Relaxed structures from a DFT study of Si on Y's site in Y2O3 (Ia-3)

They can include metastable forms and reference structures, such as a clean host or a free molecule. Learned potentials proposed many of the starting structures, and made any amorphous part.

A periodic cell (O96SiY63, charge +2, net moment 1 μB), relaxed in HSE06:
160
Lattice="0 -10.5872 -10.5872 10.5872 0 10.5872 -10.5872 -10.5872 0" pbc="T T T"
O -1.581 -11.854 -9.426
O -4.126 -14.28 -9.323
O -6.547 -17.042 -8.965
Y -7.96 -18.492 -7.934
Y -4.945 -15.852 -7.936
Y -2.637 -13.228 -7.939
Y -0.331 -10.586 -7.942
O -6.191 -20.06 -7.042
O -6.566 -14.715 -6.903
O -4.02 -11.748 -6.899
O 1.327 -9.418 -6.909
O -4.171 -17.494 -6.567
O -1.145 -12.186 -6.567
O -8.949 -17.159 -6.463
O -1.58 -9.32 -6.454
O -3.685 -14.612 -6.45
Y -5.294 -13.225 -5.641
Y 0.006 -7.946 -5.633
Y -2.64 -16.215 -5.283
Y -7.934 -15.522 -5.296
Y -2.646 -10.929 -5.298
Y 2.646 -10.346 -5.324
Y -5.224 -18.526 -4.936
Y -0.002 -13.23 -4.942
O -6.874 -17.174 -4.184
O -3.666 -19.888 -4.123
O -1.603 -14.617 -4.134
O 1.561 -11.844 -4.099
O -3.693 -9.319 -4.122
O -1.16 -17.478 -4.016
O -6.455 -14.282 -4.017
O -4.148 -12.187 -4.02
O 1.16 -8.998 -4.035
O -1.158 -6.893 -4.033
O 4.045 -9.434 -3.828
O -4.035 -17.066 -3.698
O -9.317 -14.712 -3.693
O 1.273 -14.724 -3.69
O -1.283 -11.748 -3.692
Y -7.942 -13.245 -2.65
Y -2.634 -13.232 -2.669
Y 5.636 -10.588 -2.657
Y 2.639 -7.955 -2.678
Y -2.635 -7.934 -2.66
Y -0.342 -5.292 -2.652
Y -2.628 -18.53 -2.624
Y -5.65 -15.89 -2.648
Y -0.333 -15.881 -2.639
Y 2.643 -13.231 -2.648
Y -4.948 -10.583 -2.649
Y 0.341 -10.588 -2.645
O -1.251 -20.009 -1.592
O 1.279 -17.048 -1.582
O -4.041 -14.701 -1.598
O 4.021 -11.728 -1.622
O -1.286 -9.443 -1.588
O 1.273 -6.467 -1.621
O -6.55 -11.771 -1.525
O -1.169 -14.283 -1.268
O -9.422 -12.194 -1.268
O 1.158 -12.198 -1.262
O 6.452 -8.988 -1.279
O 4.131 -6.907 -1.293
O -1.155 -3.682 -1.273
O 3.691 -14.603 -1.153
O -3.675 -11.863 -1.178
O 6.898 -11.851 -1.181
O 1.604 -9.315 -1.17
O -4.121 -8.979 -1.237
O -1.602 -6.563 -1.164
O -1.596 -17.149 -1.142
O -6.879 -14.594 -1.13
Y -5.228 -13.236 -0.377
Y 0.003 -18.53 -0.329
Y 5.295 -13.227 -0.349
Y -0.008 -7.942 -0.349
Y 2.65 -16.21 0.004
Y -2.649 -15.545 -0.005
Y -7.97 -10.971 -0.018
Y 2.641 -10.932 0
Y -2.655 -10.259 -0.024
Y 7.942 -10.246 0.003
Y 2.649 -5.65 0
Y -2.631 -4.938 -0.007
Y -0.005 -13.228 0.34
Y -5.254 -7.856 0.299
Y 5.289 -7.949 0.342
Y 0.01 -2.664 0.355
O -7.142 -9.083 0.815
O -1.629 -11.852 1.15
O 1.58 -14.617 1.159
O 3.685 -9.322 1.162
O -3.667 -6.594 1.163
O 6.897 -6.56 1.156
O 1.636 -4.019 1.175
O 1.189 -17.506 1.301
O -4.191 -14.252 1.267
O 4.127 -12.195 1.265
O -1.254 -8.988 1.276
O 9.437 -8.982 1.278
O 1.146 -6.911 1.266
O -1.31 -14.704 1.619
O 1.248 -11.741 1.61
O -6.172 -11.54 1.588
O 6.567 -9.429 1.602
O 4.021 -6.469 1.596
O -1.26 -4.138 1.603
O 1.316 -1.179 1.608
O -4.277 -9.577 1.698
Y -2.677 -13.237 2.6
Y 2.641 -13.223 2.643
Si -5.299 -10.551 2.621
Y -0.371 -10.585 2.646
Y 4.946 -10.587 2.645
Y 2.644 -7.95 2.647
Y 7.942 -7.941 2.648
Y 0.351 -5.302 2.639
Y 5.627 -5.309 2.647
Y 0.334 -15.868 2.654
Y -2.65 -7.924 2.695
Y 2.622 -2.635 2.759
O -4.274 -11.51 3.534
O 1.248 -9.436 3.697
O -1.296 -6.467 3.684
O 9.325 -6.449 3.69
O 4.014 -4.172 3.67
O 1.142 -14.272 4.021
O -1.262 -12.181 4.014
O 4.129 -8.983 4.03
O 6.457 -6.886 4.027
O 1.151 -3.693 4.019
O 3.683 -11.857 4.134
O -1.626 -9.313 4.14
O 1.589 -6.569 4.14
O 6.892 -3.965 4.117
O 3.49 -1.52 4.39
Y 0.003 -7.944 4.962
Y 5.226 -2.66 4.971
Y -2.664 -10.909 5.306
Y 2.646 -10.243 5.294
Y 7.94 -5.621 5.284
Y 2.642 -4.965 5.302
Y -0.015 -13.228 5.628
Y 5.296 -7.94 5.639
O 8.987 -4.012 6.448
O 1.598 -11.86 6.457
O 3.687 -6.576 6.463
O 6.457 -1.585 6.513
O 1.159 -8.979 6.586
O 4.144 -3.716 6.574
O -1.28 -11.716 6.879
O 4.021 -9.441 6.916
O 6.571 -6.45 6.895
Y 0.34 -10.594 7.934
Y 2.657 -7.94 7.943
Y 4.961 -5.286 7.937
Y 7.94 -2.645 7.933
O 6.572 -4.128 8.979
O 4.152 -6.881 9.327
O 1.63 -9.335 9.467

A periodic cell (O96SiY63, charge +1), relaxed in HSE06:
160
Lattice="0 -10.5872 -10.5872 10.5872 0 10.5872 -10.5872 -10.5872 0" pbc="T T T"
O -1.574 -11.854 -9.427
O -4.125 -14.277 -9.322
O -6.563 -16.996 -8.961
Y -7.937 -18.559 -8.036
Y -4.95 -15.86 -7.945
Y -2.634 -13.229 -7.942
Y -0.323 -10.587 -7.94
O -6.127 -20.117 -6.941
O -6.563 -14.706 -6.892
O -4.019 -11.745 -6.898
O 1.335 -9.433 -6.904
O -4.177 -17.494 -6.565
O -1.147 -12.186 -6.567
O -8.947 -17.16 -6.469
O -1.574 -9.321 -6.454
O -3.684 -14.608 -6.45
Y -5.296 -13.226 -5.638
Y 0.034 -7.943 -5.64
Y -2.648 -16.219 -5.29
Y -7.935 -15.53 -5.297
Y -2.644 -10.926 -5.296
Y 2.663 -10.344 -5.325
Y -5.238 -18.545 -4.95
Y 0.002 -13.228 -4.945
O -6.875 -17.177 -4.175
O -3.673 -19.895 -4.125
O -1.607 -14.615 -4.138
O 1.557 -11.84 -4.093
O -3.691 -9.319 -4.118
O -1.167 -17.48 -4.024
O -6.453 -14.275 -4.007
O -4.146 -12.185 -4.016
O 1.168 -8.996 -4.03
O -1.152 -6.901 -4.027
O 4.043 -9.435 -3.802
O -4.043 -17.066 -3.704
O -9.311 -14.708 -3.679
O 1.269 -14.721 -3.694
O -1.284 -11.747 -3.69
Y -2.64 -13.233 -2.664
Y 2.643 -13.231 -2.651
Y 5.637 -10.592 -2.653
Y 2.644 -7.954 -2.673
Y -2.64 -18.529 -2.629
Y -5.649 -15.881 -2.647
Y -0.341 -15.881 -2.647
Y -7.943 -13.22 -2.62
Y -4.951 -10.582 -2.64
Y 0.341 -10.586 -2.644
Y -2.643 -7.936 -2.646
Y -0.339 -5.294 -2.647
O -1.284 -20.015 -1.603
O 1.269 -17.041 -1.599
O -4.043 -14.696 -1.59
O 4.02 -11.731 -1.619
O -1.288 -9.443 -1.583
O 1.276 -6.466 -1.614
O -6.544 -11.739 -1.491
O -1.167 -14.282 -1.269
O -9.419 -12.179 -1.263
O 1.157 -12.198 -1.26
O 6.441 -8.99 -1.277
O 4.134 -6.9 -1.286
O -1.152 -3.686 -1.266
O -1.607 -17.147 -1.155
O 3.686 -14.598 -1.154
O -3.673 -11.867 -1.168
O 6.896 -11.856 -1.175
O 1.604 -9.317 -1.163
O -4.132 -8.993 -1.231
O -1.597 -6.566 -1.159
O -6.875 -14.585 -1.118
Y 0.002 -18.534 -0.348
Y -5.238 -13.216 -0.343
Y 5.293 -13.234 -0.348
Y -0.008 -7.944 -0.344
Y 2.643 -16.216 -0.001
Y -2.648 -15.543 -0.003
Y 2.641 -10.936 0.002
Y -7.924 -10.83 0.032
Y -2.667 -10.257 -0.012
Y 7.943 -10.248 0.003
Y 2.652 -5.645 0.003
Y -2.638 -4.953 0.004
Y -0.004 -13.232 0.344
Y -5.355 -7.919 0.319
Y 5.291 -7.949 0.345
Y 0.034 -2.644 0.347
O -7.11 -9.04 0.871
O 1.586 -14.61 1.16
O -1.629 -11.856 1.154
O 3.685 -9.322 1.161
O -3.686 -6.607 1.171
O 6.903 -6.566 1.157
O 1.64 -4.015 1.176
O 1.156 -17.489 1.281
O -4.177 -14.268 1.272
O 4.129 -12.194 1.267
O -1.251 -8.987 1.277
O 9.44 -8.989 1.273
O 1.148 -6.906 1.267
O -1.304 -14.708 1.619
O 1.248 -11.741 1.612
O -6.127 -11.645 1.648
O 6.568 -9.43 1.605
O 4.024 -6.469 1.599
O -1.26 -4.135 1.603
O 1.335 -1.154 1.611
O -4.246 -9.624 1.732
Y -2.672 -13.244 2.61
Y 2.642 -13.228 2.647
Si -5.286 -10.587 2.647
Y -0.375 -10.587 2.647
Y 4.946 -10.587 2.647
Y 2.642 -7.946 2.647
Y 7.953 -7.945 2.649
Y 0.35 -5.291 2.638
Y 0.35 -15.884 2.656
Y -2.672 -7.931 2.685
Y 5.637 -5.315 2.652
Y 2.651 -2.615 2.743
O -4.246 -11.55 3.563
O 1.248 -9.433 3.683
O -1.304 -6.467 3.675
O 9.328 -6.453 3.691
O 4.024 -4.178 3.667
O 1.148 -14.269 4.028
O -1.251 -12.187 4.017
O 4.129 -8.98 4.028
O 6.463 -6.897 4.029
O 1.156 -3.686 4.013
O 3.685 -11.852 4.133
O -1.629 -9.319 4.14
O 1.586 -6.565 4.135
O 6.901 -3.981 4.123
O 3.477 -1.548 4.423
Y -0.004 -7.943 4.95
Y 5.233 -2.668 4.975
Y -2.666 -10.917 5.306
Y 2.641 -10.239 5.292
Y 7.95 -5.634 5.29
Y 2.643 -4.958 5.295
Y -0.008 -13.231 5.638
Y 5.293 -7.941 5.643
O 3.686 -6.577 6.448
O 1.604 -11.858 6.457
O 8.99 -4.022 6.453
O 6.455 -1.595 6.525
O 1.157 -8.977 6.554
O 4.142 -3.72 6.577
O -1.288 -11.732 6.877
O 4.02 -9.444 6.913
O 6.572 -6.454 6.897
Y 0.341 -10.589 7.938
Y 2.643 -7.943 7.945
Y 4.958 -5.294 7.941
Y 7.945 -2.651 7.94
O 6.572 -4.134 8.985
O 4.141 -6.867 9.304
O 1.557 -9.334 9.388

A periodic cell (O96SiY63, charge -1), relaxed in HSE06:
160
Lattice="0 -10.5872 -10.5872 10.5872 0 10.5872 -10.5872 -10.5872 0" pbc="T T T"
O -1.579 -11.896 -9.457
O -4.142 -14.296 -9.314
O -6.566 -17.043 -8.967
Y -2.621 -13.297 -7.969
Y -0.306 -10.619 -7.956
Y -7.937 -18.529 -7.943
Y -4.948 -15.89 -7.942
O -4.015 -11.898 -6.982
O -6.564 -14.709 -6.898
O 1.307 -9.444 -6.911
O -6.44 -19.569 -6.564
O -4.131 -17.5 -6.567
O -1.198 -12.185 -6.584
O -3.686 -14.647 -6.454
O -8.98 -17.144 -6.45
O -1.484 -9.353 -6.437
Y -5.288 -13.246 -5.653
Y 0.018 -7.941 -5.641
Y -2.727 -10.897 -5.445
Y -2.644 -16.229 -5.291
Y -7.94 -15.53 -5.294
Y 2.654 -10.241 -5.292
Y -5.291 -18.527 -4.949
Y -0.035 -13.198 -4.943
O -4.038 -9.042 -4.367
O -3.683 -19.903 -4.156
O -6.899 -17.148 -4.133
O -1.64 -14.582 -4.132
O -4.163 -12.089 -4.065
O 1.58 -11.83 -4.133
O -1.153 -17.458 -4.024
O -6.436 -14.277 -4.022
O 1.178 -8.97 -4.02
O -1.151 -6.933 -4.025
O -4.027 -17.037 -3.694
O -9.305 -14.731 -3.683
O 1.215 -14.653 -3.669
O -1.32 -11.682 -3.719
O 4.029 -9.423 -3.691
Y -2.641 -18.524 -2.658
Y -2.67 -13.183 -2.662
Y 0.322 -10.563 -2.655
Y 5.644 -10.588 -2.659
Y -5.046 -10.54 -2.667
Y -2.738 -7.843 -2.662
Y -0.348 -5.305 -2.656
Y -5.638 -15.883 -2.644
Y -0.357 -15.856 -2.631
Y -7.929 -13.23 -2.648
Y 2.632 -13.212 -2.633
Y 2.652 -7.942 -2.645
O -1.27 -20 -1.628
O -4.028 -14.715 -1.602
O -6.543 -11.797 -1.56
O 4.016 -11.712 -1.588
O -1.292 -9.4 -1.622
O 1.27 -6.449 -1.596
O 1.222 -17.016 -1.547
O -1.19 -14.249 -1.261
O -9.416 -12.206 -1.279
O 1.143 -12.157 -1.254
O -4.15 -8.98 -1.305
O 6.451 -8.971 -1.312
O 4.144 -6.909 -1.263
O -1.162 -3.702 -1.294
O -1.645 -17.144 -1.151
O -6.899 -14.628 -1.159
O 6.898 -11.855 -1.191
O -3.703 -11.848 -1.161
O -1.611 -6.571 -1.164
O 3.658 -14.587 -1.145
O 1.61 -9.304 -1.146
Y -0.009 -7.939 -0.352
Y -0.007 -18.519 -0.334
Y -5.293 -13.239 -0.337
Y 5.283 -13.229 -0.345
Y 7.968 -10.279 -0.053
Y 2.636 -16.217 0.004
Y -2.66 -15.542 0.016
Y -7.937 -10.933 -0.009
Y 2.657 -10.909 0.032
Y -2.652 -10.235 -0.025
Y 2.659 -5.655 0.005
Y -2.675 -4.952 -0.033
Y 5.315 -7.958 0.344
Y -5.303 -7.939 0.347
Y 0.014 -2.675 0.321
Y -0.004 -13.225 0.351
O 1.593 -14.599 1.182
O -1.609 -11.849 1.167
O -6.893 -9.323 1.163
O -3.691 -6.573 1.155
O 6.896 -6.596 1.245
O 1.619 -4.043 1.159
O 1.146 -17.484 1.297
O -4.154 -14.31 1.299
O -6.443 -12.197 1.286
O 4.139 -12.181 1.287
O 3.715 -9.303 1.257
O -1.152 -8.982 1.267
O 9.434 -9.03 1.278
O 1.194 -6.926 1.291
O 6.579 -9.491 1.456
O -1.279 -14.72 1.606
O 1.271 -11.735 1.614
O -4.017 -9.435 1.594
O 4.045 -6.453 1.616
O -1.257 -4.179 1.56
O 1.286 -1.185 1.589
Y -5.635 -10.59 2.646
Y -2.643 -7.941 2.642
Y 0.351 -5.294 2.648
Y 0.324 -15.887 2.661
Y -2.646 -13.239 2.653
Y 2.653 -13.207 2.657
Y -0.33 -10.572 2.652
Y 5.055 -10.585 2.675
Y 7.942 -8.081 2.665
Y 2.671 -7.889 2.699
Y 5.634 -5.313 2.687
Y 2.651 -2.657 2.65
O -4.016 -11.757 3.685
O 1.331 -9.405 3.695
O 9.273 -6.491 3.686
O -1.274 -6.448 3.682
O 4.021 -4.139 3.687
O 1.162 -14.274 4.03
O -1.152 -12.191 4.019
O 1.115 -3.654 4.013
O 3.726 -11.806 4.148
O -1.583 -9.315 4.132
O 1.592 -6.534 4.134
O 6.892 -4.069 4.139
O 3.691 -1.271 4.137
O 6.342 -7.042 4.228
O 4.307 -8.838 4.275
Si 5.944 -8.628 4.681
Y 5.286 -2.652 4.946
Y 0.012 -7.928 4.954
Y -2.635 -10.936 5.295
Y 2.622 -4.922 5.342
Y 2.67 -10.226 5.383
Y 7.923 -5.648 5.361
Y 0.005 -13.231 5.643
O 1.599 -11.869 6.444
O 9.012 -4.026 6.431
O 6.459 -1.602 6.545
O 1.101 -8.977 6.566
O 4.118 -3.616 6.562
O 3.427 -6.381 6.658
O -1.273 -11.749 6.905
O 3.762 -9.661 7.15
O 6.755 -6.162 7.117
Y 0.356 -10.576 7.946
Y 2.664 -7.924 7.935
Y 4.909 -5.321 7.909
Y 7.915 -2.677 7.925
O 6.533 -4.07 9.032
O 4.13 -6.897 9.364
O 1.552 -9.324 9.487

A periodic cell (O96SiY63, charge +2, net moment 1 μB), relaxed in DD-r2SCAN (26.7% exact exchange):
160
Lattice="0 -10.5661 -10.5661 10.5661 0 10.5661 -10.5661 -10.5661 0" pbc="T T T"
O -1.577 -11.83 -9.407
O -4.116 -14.25 -9.304
O -6.53 -17.011 -8.946
Y -7.936 -18.452 -7.904
Y -4.936 -15.818 -7.92
Y -2.631 -13.2 -7.922
Y -0.328 -10.563 -7.926
O -6.173 -20.025 -7.025
O -6.554 -14.686 -6.889
O -4.013 -11.725 -6.885
O 1.326 -9.398 -6.895
O -4.164 -17.46 -6.556
O -1.143 -12.161 -6.554
O -8.933 -17.124 -6.447
O -3.678 -14.583 -6.436
O -1.578 -9.302 -6.44
Y -5.284 -13.198 -5.628
Y 0.005 -7.931 -5.619
Y -2.636 -16.182 -5.272
Y -7.92 -15.491 -5.284
Y -2.641 -10.906 -5.286
Y 2.641 -10.327 -5.312
Y -5.218 -18.495 -4.933
Y -0.001 -13.205 -4.934
O -6.862 -17.142 -4.178
O -3.661 -19.85 -4.116
O -1.601 -14.589 -4.124
O 1.559 -11.821 -4.09
O -3.686 -9.302 -4.113
O -1.159 -17.444 -4.008
O -6.442 -14.254 -4.008
O -4.141 -12.163 -4.01
O 1.159 -8.981 -4.028
O -1.155 -6.88 -4.024
O 4.036 -9.416 -3.817
O -4.03 -17.033 -3.692
O -9.299 -14.682 -3.684
O 1.269 -14.696 -3.682
O -1.282 -11.725 -3.683
Y -2.632 -13.207 -2.661
Y 5.622 -10.567 -2.651
Y -2.629 -7.919 -2.655
Y 2.634 -7.94 -2.672
Y -2.625 -18.492 -2.618
Y -5.636 -15.858 -2.643
Y -0.332 -15.85 -2.633
Y -7.927 -13.218 -2.645
Y 2.637 -13.206 -2.643
Y -4.941 -10.562 -2.643
Y 0.337 -10.569 -2.638
Y -0.34 -5.282 -2.646
O -1.252 -19.97 -1.589
O 1.275 -17.014 -1.577
O -4.035 -14.671 -1.592
O 4.012 -11.706 -1.618
O -1.284 -9.425 -1.583
O 1.27 -6.454 -1.618
O -6.539 -11.745 -1.522
O -1.168 -14.254 -1.264
O -9.403 -12.171 -1.265
O 1.154 -12.175 -1.259
O 6.436 -8.97 -1.276
O 4.122 -6.893 -1.29
O -1.153 -3.673 -1.27
O -3.671 -11.839 -1.172
O 6.883 -11.828 -1.179
O 1.601 -9.297 -1.166
O -4.113 -8.962 -1.233
O -1.6 -6.55 -1.162
O -1.595 -17.115 -1.139
O -6.866 -14.563 -1.125
O 3.683 -14.577 -1.15
Y -5.223 -13.204 -0.366
Y 0.004 -18.496 -0.327
Y 5.284 -13.201 -0.346
Y -0.009 -7.927 -0.345
Y 2.645 -16.178 0.006
Y -2.646 -15.515 -0.003
Y -7.96 -10.948 -0.022
Y 2.635 -10.91 0
Y -2.652 -10.241 -0.021
Y 7.925 -10.228 0.003
Y 2.643 -5.637 0
Y -2.624 -4.928 -0.007
Y -0.006 -13.203 0.338
Y 5.278 -7.933 0.34
Y -5.233 -7.836 0.298
Y 0.009 -2.658 0.354
O -7.114 -9.066 0.827
O -1.628 -11.829 1.15
O 1.577 -14.59 1.157
O 3.676 -9.304 1.16
O -3.655 -6.578 1.163
O 6.883 -6.548 1.155
O 1.635 -4.009 1.173
O 1.194 -17.479 1.301
O -4.184 -14.224 1.268
O 4.118 -12.172 1.263
O -1.253 -8.97 1.273
O 9.418 -8.964 1.276
O 1.143 -6.895 1.264
O -1.308 -14.675 1.618
O 1.244 -11.719 1.607
O -6.158 -11.514 1.589
O 6.553 -9.411 1.6
O 4.012 -6.456 1.594
O -1.257 -4.128 1.601
O 1.313 -1.174 1.604
O -4.273 -9.561 1.699
Y 0.331 -15.839 2.648
Y -2.673 -13.209 2.598
Y 2.634 -13.198 2.638
Y -0.368 -10.565 2.641
Y 4.937 -10.566 2.64
Si -5.287 -10.532 2.618
Y 2.638 -7.934 2.642
Y 7.925 -7.927 2.644
Y 0.349 -5.29 2.636
Y 5.615 -5.3 2.643
Y -2.645 -7.91 2.69
Y 2.624 -2.625 2.747
O -4.266 -11.486 3.525
O 1.245 -9.417 3.688
O -1.293 -6.454 3.677
O 9.306 -6.437 3.683
O 4.008 -4.163 3.663
O 1.138 -14.245 4.013
O -1.259 -12.158 4.006
O 4.12 -8.965 4.022
O 6.444 -6.874 4.021
O 1.152 -3.683 4.011
O 3.674 -11.834 4.127
O -1.624 -9.295 4.131
O 1.586 -6.555 4.132
O 6.88 -3.958 4.111
O 3.487 -1.515 4.38
Y 0.002 -7.927 4.953
Y 5.218 -2.655 4.963
Y -2.661 -10.886 5.294
Y 2.639 -10.224 5.283
Y 7.924 -5.609 5.275
Y 2.637 -4.955 5.291
Y -0.016 -13.201 5.616
Y 5.284 -7.924 5.628
O 1.595 -11.836 6.445
O 8.968 -4.005 6.436
O 3.678 -6.563 6.451
O 6.443 -1.583 6.501
O 1.155 -8.961 6.57
O 4.135 -3.709 6.562
O -1.28 -11.694 6.865
O 4.012 -9.423 6.903
O 6.557 -6.438 6.883
Y 0.337 -10.57 7.92
Y 2.648 -7.926 7.928
Y 4.95 -5.277 7.922
Y 7.923 -2.64 7.917
O 6.558 -4.121 8.962
O 4.141 -6.873 9.312
O 1.623 -9.319 9.444

A periodic cell (O96SiY63, charge +1), relaxed in DD-r2SCAN (26.7% exact exchange):
160
Lattice="0 -10.5661 -10.5661 10.5661 0 10.5661 -10.5661 -10.5661 0" pbc="T T T"
O -1.572 -11.829 -9.408
O -4.116 -14.248 -9.304
O -6.55 -16.963 -8.942
Y -7.917 -18.523 -8.014
Y -4.943 -15.827 -7.929
Y -2.63 -13.202 -7.926
Y -0.322 -10.566 -7.924
O -6.112 -20.08 -6.929
O -6.551 -14.677 -6.878
O -4.013 -11.721 -6.884
O 1.332 -9.414 -6.89
O -4.17 -17.459 -6.554
O -1.146 -12.161 -6.553
O -8.928 -17.127 -6.456
O -3.678 -14.579 -6.437
O -1.572 -9.303 -6.44
Y -5.287 -13.199 -5.625
Y 0.032 -7.928 -5.627
Y -2.645 -16.185 -5.28
Y -7.92 -15.501 -5.285
Y -2.64 -10.903 -5.284
Y 2.656 -10.325 -5.314
Y -5.233 -18.513 -4.948
Y 0.001 -13.202 -4.937
O -6.862 -17.144 -4.168
O -3.669 -19.855 -4.118
O -1.606 -14.586 -4.129
O 1.554 -11.817 -4.086
O -3.685 -9.3 -4.109
O -1.167 -17.445 -4.017
O -6.441 -14.246 -3.999
O -4.14 -12.161 -4.008
O 1.166 -8.979 -4.022
O -1.15 -6.888 -4.019
O 4.033 -9.417 -3.793
O -4.037 -17.032 -3.698
O -9.293 -14.679 -3.671
O 1.265 -14.692 -3.687
O -1.283 -11.724 -3.682
Y -2.638 -13.207 -2.657
Y 2.639 -7.939 -2.667
Y -2.638 -18.491 -2.625
Y -5.635 -15.849 -2.641
Y -0.341 -15.849 -2.641
Y -7.927 -13.193 -2.615
Y 2.636 -13.205 -2.646
Y -4.944 -10.561 -2.633
Y 0.336 -10.565 -2.638
Y 5.622 -10.571 -2.649
Y -2.638 -7.92 -2.64
Y -0.337 -5.283 -2.641
O -1.283 -19.975 -1.6
O 1.265 -17.006 -1.595
O -4.037 -14.666 -1.584
O 4.011 -11.707 -1.615
O -1.287 -9.424 -1.579
O 1.273 -6.454 -1.611
O -6.533 -11.715 -1.489
O -1.167 -14.253 -1.265
O -9.4 -12.153 -1.259
O 1.153 -12.174 -1.258
O 6.427 -8.972 -1.274
O 4.125 -6.886 -1.283
O -1.15 -3.678 -1.263
O -1.606 -17.112 -1.153
O 3.678 -14.57 -1.152
O -3.669 -11.843 -1.163
O 6.881 -11.832 -1.173
O 1.6 -9.298 -1.161
O -4.125 -8.974 -1.227
O -1.595 -6.552 -1.156
O -6.862 -14.554 -1.114
Y 0.001 -18.496 -0.345
Y -5.233 -13.185 -0.334
Y 5.282 -13.207 -0.346
Y -0.009 -7.929 -0.341
Y 2.637 -16.184 0
Y -2.645 -15.513 -0.002
Y 2.634 -10.913 0.002
Y -7.91 -10.807 0.032
Y -2.664 -10.238 -0.01
Y 7.926 -10.229 0.002
Y 2.646 -5.632 0.003
Y -2.633 -4.945 0.004
Y -0.006 -13.206 0.343
Y -5.342 -7.903 0.318
Y 5.279 -7.933 0.343
Y 0.032 -2.638 0.345
O -7.093 -9.024 0.873
O 1.582 -14.581 1.157
O -1.628 -11.832 1.153
O 3.676 -9.304 1.159
O -3.679 -6.593 1.168
O 6.888 -6.553 1.155
O 1.638 -4.005 1.174
O 1.154 -17.455 1.279
O -4.17 -14.239 1.272
O 4.12 -12.17 1.264
O -1.249 -8.969 1.275
O 9.42 -8.971 1.271
O 1.145 -6.891 1.265
O -1.302 -14.678 1.617
O 1.245 -11.718 1.609
O -6.112 -11.619 1.647
O 6.553 -9.411 1.602
O 4.015 -6.456 1.597
O -1.257 -4.125 1.6
O 1.332 -1.152 1.608
O -4.241 -9.607 1.731
Y 0.347 -15.853 2.65
Y -2.669 -13.215 2.607
Y 2.636 -13.203 2.642
Si -5.274 -10.566 2.642
Y -0.372 -10.566 2.642
Y 4.936 -10.566 2.642
Y 2.636 -7.93 2.643
Y 7.936 -7.93 2.644
Y 0.347 -5.28 2.635
Y 5.624 -5.305 2.647
Y -2.669 -7.917 2.678
Y 2.649 -2.609 2.732
O -4.241 -11.525 3.553
O 1.245 -9.414 3.675
O -1.301 -6.454 3.667
O 9.309 -6.441 3.684
O 4.016 -4.169 3.66
O 1.145 -14.241 4.02
O -1.249 -12.163 4.01
O 4.12 -8.962 4.02
O 6.45 -6.885 4.022
O 1.154 -3.677 4.005
O 3.676 -11.829 4.125
O -1.628 -9.3 4.131
O 1.582 -6.551 4.127
O 6.887 -3.973 4.117
O 3.473 -1.542 4.411
Y -0.006 -7.926 4.942
Y 5.224 -2.663 4.966
Y -2.664 -10.894 5.294
Y 2.634 -10.219 5.282
Y 7.933 -5.622 5.28
Y 2.637 -4.948 5.284
Y -0.009 -13.203 5.625
Y 5.282 -7.925 5.631
O 1.6 -11.834 6.445
O 3.678 -6.562 6.436
O 8.971 -4.014 6.44
O 1.153 -8.958 6.542
O 6.441 -1.592 6.512
O 4.132 -3.712 6.564
O -1.287 -11.708 6.863
O 4.011 -9.425 6.9
O 6.558 -6.441 6.884
Y 0.336 -10.567 7.923
Y 2.636 -7.927 7.931
Y 4.948 -5.283 7.925
Y 7.928 -2.646 7.924
O 6.558 -4.125 8.967
O 4.132 -6.855 9.287
O 1.554 -9.315 9.37
